Relaxed structures from a DFT study of the etch step (*O)2SiF2 + HF(g) → (*O)SiF3 + *OH (HF breaking the Si-O back bond) on amorphous SiO2 with 4.1 F per nm²

They can include metastable forms, forms that only their symmetry keeps from distorting, and reference structures, such as a clean host or a free molecule. Many lattices were held, and may come from another functional. Learned potentials proposed many of the starting structures, and made any amorphous part.

A slab (7 F, 7 H, 54 O and 29 Si atoms), relaxed in r2SCAN+rVV10 with the first 34 atoms held:
97
Lattice="12.0481 0 0 -0.1842 12.0409 0 0 0 25" pbc="T T F"
H 6.495 8.504 6
H 1.397 2.37 6.221
H 5.891 4.253 6.189
H 11.44 11.547 6.235
O 0.269 11.591 6.618
O 0.771 2.226 6.933
O 8.161 3.645 7.092
H 10.633 4.226 7.212
Si 6.606 3.958 7.436
Si 6.571 8.685 7.449
Si 0.771 0.764 7.654
O 7.192 10.182 7.744
H 2.94 4.14 7.884
Si 9.444 3.98 8.027
O 5.941 2.668 8.148
O 7.549 7.546 8.092
O 5.076 8.57 8.086
O 2.237 0.405 8.21
O 6.488 5.182 8.481
O 9.145 0.083 8.704
O 11.695 0.874 8.784
O 9.067 5.368 8.81
O 3.884 10.753 8.875
O 9.703 2.679 8.951
Si 7.654 6.183 8.968
Si 7.948 10.878 9.001
Si 3.326 0.06 9.347
Si 10.2 1.178 9.301
Si 4.285 9.267 9.312
O 8.806 9.659 9.647
O 2.968 8.441 9.835
O 6.863 11.426 10.101
O 5.329 9.28 10.562
O 2.308 11.819 10.685
Si 3.012 4.299 9.333
O 2.996 5.894 9.474
O 4.472 1.166 9.661
Si 5.362 2.519 9.669
O 4.387 3.755 9.988
O 1.81 3.591 10.159
O 7.273 6.463 10.508
Si 2.836 7.026 10.585
O 6.521 2.623 10.821
O 10.334 1.079 10.903
Si 9.189 9.451 11.22
O 1.392 6.802 11.295
O 11.724 3.266 11.533
O 10.682 9.954 11.51
O 4.121 7.038 11.591
O 9.047 3.177 11.745
Si 1.291 3.317 11.673
O 8.976 7.934 11.719
Si 7.115 11.479 11.706
Si 10.453 2.354 11.905
Si 7.615 7.088 11.948
Si 4.946 8.413 11.917
Si 7.618 2.441 12.002
Si 1.997 0.286 12.136
O 7.941 0.862 12.081
O 8.181 10.353 12.096
O 1.941 1.92 12.22
O 0.319 11.783 12.341
O 6.386 8.002 12.52
O 1.654 4.583 12.65
O 5.859 11.301 12.716
Si 1.149 6.135 12.764
Si 11.431 10.565 12.805
O 3.955 9.277 12.851
O 7.788 5.909 13.035
O 2.746 11.634 13.273
O 10.709 1.821 13.399
O 11.677 6.179 13.358
O 0.262 9.331 13.367
O 7.201 2.815 13.533
O 1.952 7.175 13.734
O 10.38 11.222 13.873
Si 3.36 10.293 13.962
Si 1.186 8.468 14.391
Si 5.925 11.333 14.356
Si 10.299 0.679 14.457
Si 7.325 5.774 14.568
O 9.711 7.376 14.614
F 5.932 5.059 14.66
Si 7.415 1.865 14.847
Si 11.162 6.704 14.823
F 7.149 10.468 14.839
O 6.218 0.794 14.894
O 8.781 1.001 14.89
O 2.3 9.508 14.906
O 4.568 10.719 14.934
F 8.399 4.948 15.347
F 7.12 7.158 15.29
H 9.37 7.976 15.284
O 0.156 7.8 15.451
F 11.21 0.834 15.728
F 11.119 5.477 15.802
F 7.305 2.744 16.135

A slab (7 F, 7 H, 54 O and 29 Si atoms), relaxed in r2SCAN+rVV10 with the first 34 atoms held:
97
Lattice="12.0481 0 0 -0.1842 12.0409 0 0 0 25" pbc="T T F"
H 6.495 8.504 6
H 1.397 2.37 6.221
H 5.891 4.253 6.189
H 11.44 11.547 6.235
O 0.269 11.591 6.618
O 0.771 2.226 6.933
O 8.161 3.645 7.092
H 10.633 4.226 7.212
Si 6.606 3.958 7.436
Si 6.571 8.685 7.449
Si 0.771 0.764 7.654
O 7.192 10.182 7.744
H 2.94 4.14 7.884
Si 9.444 3.98 8.027
O 5.941 2.668 8.148
O 7.549 7.546 8.092
O 5.076 8.57 8.086
O 2.237 0.405 8.21
O 6.488 5.182 8.481
O 9.145 0.083 8.704
O 11.695 0.874 8.784
O 9.067 5.368 8.81
O 3.884 10.753 8.875
O 9.703 2.679 8.951
Si 7.654 6.183 8.968
Si 7.948 10.878 9.001
Si 3.326 0.06 9.347
Si 10.2 1.178 9.301
Si 4.285 9.267 9.312
O 8.806 9.659 9.647
O 2.968 8.441 9.835
O 6.863 11.426 10.101
O 5.329 9.28 10.562
O 2.308 11.819 10.685
Si 3.017 4.294 9.327
O 3.017 5.89 9.458
O 4.471 1.161 9.658
Si 5.358 2.513 9.657
O 4.386 3.746 9.993
O 1.809 3.577 10.14
O 7.313 6.42 10.531
Si 2.853 7.019 10.569
O 6.545 2.606 10.767
O 10.351 1.105 10.904
Si 9.182 9.474 11.222
O 1.403 6.784 11.265
O 11.74 3.29 11.546
O 10.644 10.046 11.525
O 4.133 7.028 11.58
Si 1.312 3.308 11.662
O 9.034 7.94 11.656
Si 7.102 11.497 11.706
O 9.041 3.188 11.751
Si 10.46 2.382 11.907
Si 4.992 8.379 11.917
Si 7.612 2.44 11.967
Si 7.707 7.066 11.959
Si 1.993 0.277 12.136
O 7.969 0.865 12.059
O 8.119 10.325 12.102
O 1.956 1.912 12.214
O 0.312 11.806 12.376
O 6.43 7.927 12.51
O 1.736 4.572 12.619
Si 1.188 6.108 12.73
O 5.841 11.381 12.728
Si 11.384 10.617 12.841
O 4.036 9.244 12.892
O 8.091 5.947 13.051
O 2.747 11.591 13.246
O 10.718 1.866 13.405
O 7.056 2.814 13.445
O 11.727 6.072 13.35
O 0.186 9.36 13.397
O 1.927 7.195 13.7
O 10.334 11.3 13.895
Si 3.354 10.259 13.956
F 8.858 8.752 14.323
Si 1.122 8.463 14.371
H 8.288 9.486 14.418
Si 5.85 11.437 14.363
Si 10.248 0.759 14.469
Si 8.577 5.614 14.542
F 9.105 4.12 14.556
O 8.714 1.096 14.846
Si 7.347 1.962 14.807
O 6.155 0.877 14.937
Si 11.398 6.384 14.931
O 2.271 9.479 14.878
F 7.099 10.587 14.874
O 4.529 10.758 14.943
O 9.811 6.472 15.103
O 0.1 7.748 15.414
F 7.366 5.754 15.52
F 11.11 0.914 15.772
F 11.957 5.192 15.794
F 7.241 2.909 16.046

A slab (7 F, 7 H, 54 O and 29 Si atoms), relaxed in r2SCAN+rVV10 with the first 34 atoms held:
97
Lattice="12.0481 0 0 -0.1842 12.0409 0 0 0 25" pbc="T T F"
H 6.495 8.504 6
H 1.397 2.37 6.221
H 5.891 4.253 6.189
H 11.44 11.547 6.235
O 0.269 11.591 6.618
O 0.771 2.226 6.933
O 8.161 3.645 7.092
H 10.633 4.226 7.212
Si 6.606 3.958 7.436
Si 6.571 8.685 7.449
Si 0.771 0.764 7.654
O 7.192 10.182 7.744
H 2.94 4.14 7.884
Si 9.444 3.98 8.027
O 5.941 2.668 8.148
O 7.549 7.546 8.092
O 5.076 8.57 8.086
O 2.237 0.405 8.21
O 6.488 5.182 8.481
O 9.145 0.083 8.704
O 11.695 0.874 8.784
O 9.067 5.368 8.81
O 3.884 10.753 8.875
O 9.703 2.679 8.951
Si 7.654 6.183 8.968
Si 7.948 10.878 9.001
Si 3.326 0.06 9.347
Si 10.2 1.178 9.301
Si 4.285 9.267 9.312
O 8.806 9.659 9.647
O 2.968 8.441 9.835
O 6.863 11.426 10.101
O 5.329 9.28 10.562
O 2.308 11.819 10.685
Si 3.018 4.297 9.329
O 3 5.893 9.466
O 4.472 1.165 9.656
Si 5.357 2.518 9.661
O 4.396 3.762 9.979
O 1.814 3.582 10.147
O 7.301 6.451 10.52
Si 2.844 7.023 10.577
O 6.567 2.625 10.755
O 10.346 1.105 10.904
Si 9.176 9.471 11.222
O 1.401 6.801 11.289
O 11.728 3.312 11.534
O 10.657 10.001 11.501
O 4.124 7.034 11.587
Si 1.303 3.316 11.664
O 9 7.954 11.736
Si 7.098 11.487 11.709
O 9.053 3.182 11.786
Si 10.477 2.375 11.911
Si 4.965 8.397 11.921
Si 7.625 2.431 11.954
Si 7.655 7.078 11.957
Si 1.99 0.284 12.133
O 7.962 0.86 12.061
O 8.139 10.339 12.102
O 1.891 1.905 12.211
O 0.311 11.785 12.335
O 6.399 7.949 12.524
O 1.711 4.576 12.632
Si 1.179 6.112 12.747
O 5.843 11.36 12.729
Si 11.408 10.589 12.803
F 4.435 2.599 12.858
O 3.996 9.261 12.88
O 7.978 5.92 13.031
H 5.272 2.821 13.215
O 11.707 6.099 13.349
O 2.724 11.606 13.262
O 10.761 1.833 13.397
O 0.219 9.335 13.352
O 7.051 2.797 13.452
O 1.926 7.174 13.739
O 10.359 11.251 13.87
Si 3.345 10.28 13.963
Si 10.289 0.712 14.447
Si 1.133 8.466 14.371
Si 5.887 11.382 14.371
Si 8.529 5.677 14.514
F 9.15 4.225 14.581
O 8.762 1.08 14.822
Si 7.387 1.914 14.811
O 6.201 0.836 14.939
Si 11.301 6.477 14.892
O 9.703 6.699 14.935
O 2.267 9.488 14.889
F 7.113 10.52 14.851
O 4.532 10.754 14.942
O 0.064 7.792 15.401
F 7.353 5.782 15.538
F 11.147 0.849 15.755
F 11.678 5.272 15.829
F 7.297 2.889 16.03

A slab (7 F, 7 H, 54 O and 29 Si atoms), relaxed in r2SCAN+rVV10 with the first 34 atoms held:
97
Lattice="12.0481 0 0 -0.1842 12.0409 0 0 0 25" pbc="T T F"
H 6.495 8.504 6
H 1.397 2.37 6.221
H 5.891 4.253 6.189
H 11.44 11.547 6.235
O 0.269 11.591 6.618
O 0.771 2.226 6.933
O 8.161 3.645 7.092
H 10.633 4.226 7.212
Si 6.606 3.958 7.436
Si 6.571 8.685 7.449
Si 0.771 0.764 7.654
O 7.192 10.182 7.744
H 2.94 4.14 7.884
Si 9.444 3.98 8.027
O 5.941 2.668 8.148
O 7.549 7.546 8.092
O 5.076 8.57 8.086
O 2.237 0.405 8.21
O 6.488 5.182 8.481
O 9.145 0.083 8.704
O 11.695 0.874 8.784
O 9.067 5.368 8.81
O 3.884 10.753 8.875
O 9.703 2.679 8.951
Si 7.654 6.183 8.968
Si 7.948 10.878 9.001
Si 3.326 0.06 9.347
Si 10.2 1.178 9.301
Si 4.285 9.267 9.312
O 8.806 9.659 9.647
O 2.968 8.441 9.835
O 6.863 11.426 10.101
O 5.329 9.28 10.562
O 2.308 11.819 10.685
Si 3.018 4.294 9.326
O 3.011 5.89 9.462
O 4.469 1.164 9.657
Si 5.358 2.514 9.657
O 4.387 3.75 9.991
O 1.811 3.576 10.136
O 7.298 6.425 10.525
Si 2.848 7.022 10.57
O 6.54 2.615 10.77
O 10.348 1.11 10.905
Si 9.172 9.479 11.23
O 1.395 6.788 11.266
O 11.738 3.301 11.529
O 10.64 10.032 11.532
O 4.12 7.034 11.589
O 9.04 3.199 11.737
Si 1.309 3.306 11.655
O 9.012 7.942 11.679
Si 7.095 11.498 11.712
Si 10.458 2.393 11.899
Si 7.675 7.076 11.948
Si 4.976 8.392 11.922
Si 7.613 2.447 11.965
Si 1.987 0.277 12.132
O 7.959 0.873 12.061
O 8.117 10.334 12.098
O 1.95 1.913 12.212
O 0.305 11.804 12.34
O 6.409 7.928 12.517
O 1.733 4.571 12.617
Si 1.185 6.103 12.725
O 5.834 11.378 12.73
Si 11.377 10.629 12.839
O 4.013 9.254 12.889
O 8.04 5.94 13.041
O 11.718 6.049 13.348
O 2.724 11.596 13.256
O 10.716 1.908 13.406
O 7.082 2.843 13.449
O 0.19 9.374 13.399
O 1.908 7.188 13.708
O 10.368 11.353 13.889
Si 3.35 10.273 13.965
F 9.244 9.025 14.344
Si 1.12 8.473 14.366
Si 5.871 11.419 14.374
Si 10.256 0.792 14.471
Si 8.552 5.61 14.513
F 9.191 4.172 14.566
Si 7.344 1.961 14.801
H 9.421 8.2 14.754
O 6.152 0.885 14.915
O 8.723 1.121 14.851
Si 11.37 6.398 14.905
O 2.272 9.474 14.887
F 7.095 10.581 14.887
O 4.522 10.772 14.945
O 9.756 6.596 15.009
O 0.077 7.746 15.4
F 7.383 5.734 15.538
F 11.117 0.967 15.774
F 11.78 5.195 15.826
F 7.243 2.928 16.029

A slab (7 F, 7 H, 54 O and 29 Si atoms), relaxed in r2SCAN+rVV10 with the first 34 atoms held:
97
Lattice="12.0481 0 0 -0.1842 12.0409 0 0 0 25" pbc="T T F"
H 6.495 8.504 6
H 1.397 2.37 6.221
H 5.891 4.253 6.189
H 11.44 11.547 6.235
O 0.269 11.591 6.618
O 0.771 2.226 6.933
O 8.161 3.645 7.092
H 10.633 4.226 7.212
Si 6.606 3.958 7.436
Si 6.571 8.685 7.449
Si 0.771 0.764 7.654
O 7.192 10.182 7.744
H 2.94 4.14 7.884
Si 9.444 3.98 8.027
O 5.941 2.668 8.148
O 7.549 7.546 8.092
O 5.076 8.57 8.086
O 2.237 0.405 8.21
O 6.488 5.182 8.481
O 9.145 0.083 8.704
O 11.695 0.874 8.784
O 9.067 5.368 8.81
O 3.884 10.753 8.875
O 9.703 2.679 8.951
Si 7.654 6.183 8.968
Si 7.948 10.878 9.001
Si 3.326 0.06 9.347
Si 10.2 1.178 9.301
Si 4.285 9.267 9.312
O 8.806 9.659 9.647
O 2.968 8.441 9.835
O 6.863 11.426 10.101
O 5.329 9.28 10.562
O 2.308 11.819 10.685
Si 3.011 4.295 9.328
O 3.001 5.89 9.463
O 4.471 1.164 9.661
Si 5.359 2.518 9.661
O 4.383 3.752 9.989
O 1.806 3.577 10.143
O 7.323 6.449 10.525
Si 2.844 7.022 10.574
O 6.536 2.625 10.784
O 10.349 1.096 10.902
Si 9.176 9.478 11.226
O 1.401 6.795 11.282
O 10.654 10.023 11.503
O 11.742 3.281 11.554
O 4.124 7.03 11.583
O 9.053 3.186 11.741
Si 1.312 3.309 11.667
O 9.008 7.965 11.747
Si 7.104 11.504 11.705
Si 10.463 2.369 11.91
Si 4.972 8.389 11.916
Si 7.619 2.453 11.974
Si 7.671 7.071 11.972
Si 1.999 0.284 12.135
O 7.961 0.876 12.055
O 8.134 10.347 12.106
O 1.964 1.916 12.218
O 0.313 11.811 12.35
O 6.407 7.95 12.505
O 1.73 4.574 12.624
Si 1.186 6.11 12.744
O 5.836 11.387 12.718
Si 11.412 10.602 12.806
O 4.007 9.258 12.878
O 7.992 5.924 13.05
O 11.72 6.087 13.346
O 0.236 9.351 13.341
O 2.74 11.604 13.259
O 10.722 1.826 13.398
O 7.113 2.827 13.472
O 1.934 7.18 13.726
O 10.361 11.247 13.88
Si 3.35 10.269 13.96
Si 1.134 8.466 14.363
Si 5.856 11.445 14.352
Si 10.265 0.706 14.454
F 9.273 4.192 14.466
Si 8.566 5.614 14.517
O 8.731 1.032 14.829
Si 7.39 1.938 14.813
F 7.119 10.602 14.844
O 6.166 0.885 14.928
Si 11.326 6.449 14.9
O 2.272 9.486 14.887
O 4.54 10.758 14.936
O 9.732 6.63 14.98
H 7.35 8.964 15.069
F 7.334 8.043 15.214
O 0.064 7.791 15.386
F 7.418 5.503 15.564
F 11.13 0.859 15.756
F 11.783 5.259 15.823
F 7.349 2.857 16.074

A slab (7 F, 7 H, 54 O and 29 Si atoms), relaxed in r2SCAN+rVV10 with the first 34 atoms held:
97
Lattice="12.0481 0 0 -0.1842 12.0409 0 0 0 25" pbc="T T F"
H 6.495 8.504 6
H 1.397 2.37 6.221
H 5.891 4.253 6.189
H 11.44 11.547 6.236
O 0.269 11.59 6.618
O 0.771 2.226 6.933
O 8.161 3.645 7.092
H 10.634 4.226 7.212
Si 6.606 3.958 7.436
Si 6.571 8.685 7.449
Si 0.771 0.764 7.654
O 7.192 10.182 7.744
H 2.94 4.14 7.884
Si 9.444 3.98 8.027
O 5.941 2.668 8.148
O 7.549 7.546 8.092
O 5.076 8.57 8.086
O 2.237 0.405 8.21
O 6.488 5.182 8.481
O 9.145 0.083 8.704
O 11.695 0.874 8.784
O 9.067 5.368 8.81
O 3.884 10.753 8.875
O 9.703 2.679 8.951
Si 7.654 6.183 8.968
Si 7.948 10.878 9
Si 3.326 0.06 9.346
Si 10.2 1.178 9.301
Si 4.285 9.267 9.312
O 8.806 9.659 9.647
O 2.968 8.441 9.835
O 6.863 11.426 10.101
O 5.329 9.28 10.562
O 2.308 11.819 10.685
Si 3.015 4.294 9.329
O 2.998 5.888 9.475
O 4.471 1.164 9.662
Si 5.36 2.517 9.661
O 4.387 3.751 9.992
O 1.811 3.566 10.14
O 7.295 6.459 10.506
Si 2.839 7.026 10.58
O 6.546 2.622 10.778
O 10.355 1.111 10.904
Si 9.171 9.463 11.226
O 1.384 6.792 11.277
O 10.649 10.007 11.526
O 11.743 3.299 11.554
O 4.112 7.039 11.594
Si 1.317 3.308 11.664
O 9.007 7.939 11.701
Si 7.11 11.502 11.711
O 9.06 3.219 11.761
Si 10.471 2.38 11.909
Si 4.988 8.384 11.924
O 7.991 0.877 12.036
Si 7.625 2.446 11.967
Si 7.672 7.047 11.963
Si 1.993 0.273 12.136
O 8.129 10.335 12.102
O 1.945 1.908 12.219
O 0.314 11.784 12.362
O 6.412 7.917 12.523
O 1.737 4.575 12.617
Si 1.183 6.108 12.741
O 5.859 11.42 12.746
H 8.602 5.194 12.791
Si 11.392 10.594 12.833
O 4.044 9.267 12.895
O 7.969 5.881 13.035
O 2.743 11.602 13.252
O 10.71 1.862 13.409
O 11.73 6.054 13.399
O 0.179 9.341 13.422
O 7.147 2.843 13.463
O 1.935 7.19 13.705
O 10.343 11.277 13.885
Si 3.373 10.282 13.964
Si 1.145 8.461 14.384
Si 5.886 11.458 14.391
Si 10.259 0.73 14.466
F 8.519 8.339 14.554
Si 7.386 1.972 14.819
O 6.17 0.922 14.948
O 8.737 1.082 14.858
O 2.288 9.487 14.878
F 7.114 10.621 14.902
O 4.538 10.799 14.948
Si 11.492 6.322 15.003
O 9.927 6.309 15.341
O 0.145 7.73 15.446
Si 8.698 7.275 15.694
F 11.144 0.89 15.754
F 0.114 5.138 15.792
F 7.386 6.458 15.891
F 7.378 2.971 16.022
F 8.997 8.051 17.022
